Relaxed surfaces of Al2SiO5 (P42/mnm)

Miller indices refer to the conventional cell with roughly a = 5.5 Å, c = 14.7 Å. A slab's termination, or an adsorbate's site, needn't be the most stable one. Unless it was free, the lattice is the bulk crystal's, which may come from another functional.

A (001) slab (8 Al, 20 O and 4 Si atoms), relaxed in r2SCAN with the first 12 atoms held:
32
Lattice="5.4628 0 0 0 5.4628 0 0 0 28.5174" pbc="T T F"
Al 1.826 1.826 11.347
Al 3.637 3.637 11.347
O 1.456 1.456 12.935
O 4.007 4.007 12.935
Si 0.83 0.83 14.259
O 4.626 0.837 14.259
O 0.837 4.626 14.259
Si 4.633 4.633 14.259
O 1.456 1.456 15.583
O 4.007 4.007 15.583
Al 1.826 1.826 17.171
Al 3.637 3.637 17.171
O 5.248 0.874 8.12
O 2.568 0.997 8.157
Si 1.141 1.557 8.596
O 0.982 3.143 8.788
Al 3.917 0.797 9.253
Al 0.736 4.415 9.96
O 4.408 4.677 10.135
O 1.137 0.74 10.171
O 3.576 1.907 10.711
O 1.783 3.641 11.185
O 3.68 1.822 17.333
O 1.887 3.556 17.806
O 4.325 4.723 18.346
O 1.055 0.785 18.382
Al 4.726 1.048 18.558
Al 1.546 4.666 19.265
O 4.481 2.32 19.729
Si 4.322 3.906 19.922
O 2.895 4.466 20.36
O 0.215 4.589 20.397

A (001) slab (8 Al, 20 O and 4 Si atoms), relaxed in r2SCAN:
32
Lattice="5.4628 0 0 0 5.4628 0 0 0 27.7108" pbc="T T F"
O 3.624 1.839 7.137
O 1.839 3.624 7.137
Al 1.92 1.92 7.502
Al 3.542 3.542 7.502
O 1.227 1.227 8.827
O 4.236 4.236 8.827
Si 0.814 0.814 10.31
Si 4.649 4.649 10.31
O 4.622 0.841 10.46
O 0.841 4.622 10.46
O 1.57 1.57 11.482
O 3.892 3.892 11.482
Al 1.836 1.836 13.116
Al 3.627 3.627 13.116
O 3.611 1.852 13.498
O 1.852 3.611 13.498
O 0.88 0.88 14.213
O 4.583 4.583 14.213
Al 4.567 0.896 14.595
Al 0.896 4.567 14.595
O 4.302 1.161 16.228
O 1.161 4.302 16.228
O 1.89 1.89 17.25
O 3.573 3.573 17.25
Si 3.545 1.917 17.401
Si 1.917 3.545 17.401
O 3.958 1.505 18.884
O 1.505 3.958 18.884
Al 4.652 0.811 20.208
Al 0.811 4.652 20.208
O 0.893 0.893 20.573
O 4.57 4.57 20.573

A (103) slab (24 Al, 60 O and 12 Si atoms), relaxed in r2SCAN with the first 36 atoms held:
96
Lattice="5.4628 0 0 0 21.9469 0 0 0 25.1015" pbc="T T F"
O 4.007 1.757 10.593
O 4.188 12.731 10.593
O 1.456 5.423 10.875
O 1.275 16.397 10.875
O 4.579 8.986 11.356
O 3.615 19.959 11.356
Al 0.906 9.224 11.591
Al 1.826 20.197 11.591
O 0.837 2.176 11.994
Si 4.633 2.171 11.999
O 1.894 13.149 11.994
Si 3.562 13.144 11.999
Al 1.826 6.203 12.306
Al 0.906 17.177 12.306
O 0.884 7.665 12.531
O 1.275 10.556 12.531
O 1.847 18.639 12.531
O 1.456 21.529 12.531
O 4.007 3.519 12.571
O 3.615 6.409 12.57
O 4.188 14.492 12.571
O 4.579 17.383 12.57
Al 4.557 7.871 12.795
Al 3.637 18.845 12.795
Si 0.83 0.931 13.103
O 4.626 0.926 13.107
Si 1.901 11.904 13.103
O 3.568 11.899 13.107
Al 3.637 4.851 13.511
Al 4.557 15.824 13.511
O 1.847 5.089 13.746
O 0.884 16.063 13.746
O 4.188 8.652 14.227
O 4.007 19.625 14.227
O 1.456 1.344 14.508
O 1.275 12.317 14.508
O 3.973 5.475 7.134
O 4.222 16.448 7.134
O 4.067 2.335 7.861
O 4.127 13.308 7.861
Al 3.665 3.968 8.051
Al 4.529 14.941 8.051
Si 4.7 6.279 8.301
Si 3.494 17.253 8.301
O 0.86 6.475 8.426
O 1.872 17.449 8.426
O 2.054 4.06 8.708
O 0.677 15.033 8.708
O 3.953 7.543 8.926
O 4.241 18.516 8.926
O 1.771 0.859 9.01
Al 3.414 1.262 9.01
O 3.857 10.604 9.034
O 0.96 11.833 9.01
Al 4.78 12.235 9.01
O 4.337 21.577 9.034
O 4.858 4.825 9.318
O 3.336 15.799 9.318
Si 1.08 5.106 9.359
Si 1.652 16.079 9.359
Al 0.468 0.08 9.573
Al 2.263 11.053 9.573
Al 3.735 8.98 9.793
Al 4.459 19.954 9.793
O 2.016 9.379 10.235
O 0.716 20.352 10.235
O 4.747 4.696 14.867
O 3.447 15.669 14.867
Al 1.004 5.094 15.309
Al 1.727 16.068 15.309
Al 4.995 3.021 15.529
Al 3.2 13.995 15.529
Si 3.811 8.969 15.742
Si 4.383 19.942 15.742
O 2.127 9.249 15.784
O 0.605 20.223 15.784
Al 2.048 1.84 16.092
O 3.692 2.242 16.091
O 1.126 3.471 16.067
Al 0.683 12.813 16.092
O 4.502 13.216 16.091
O 1.606 14.444 16.067
O 1.222 6.532 16.176
O 1.51 17.505 16.176
O 4.786 10.015 16.394
O 3.408 20.988 16.394
O 3.591 7.6 16.676
O 4.603 18.573 16.676
Si 1.968 7.796 16.801
Si 0.763 18.769 16.801
Al 0.934 10.107 17.051
Al 1.797 21.081 17.051
O 1.396 0.766 17.241
O 1.336 11.74 17.241
O 1.241 8.6 17.967
O 1.49 19.573 17.967
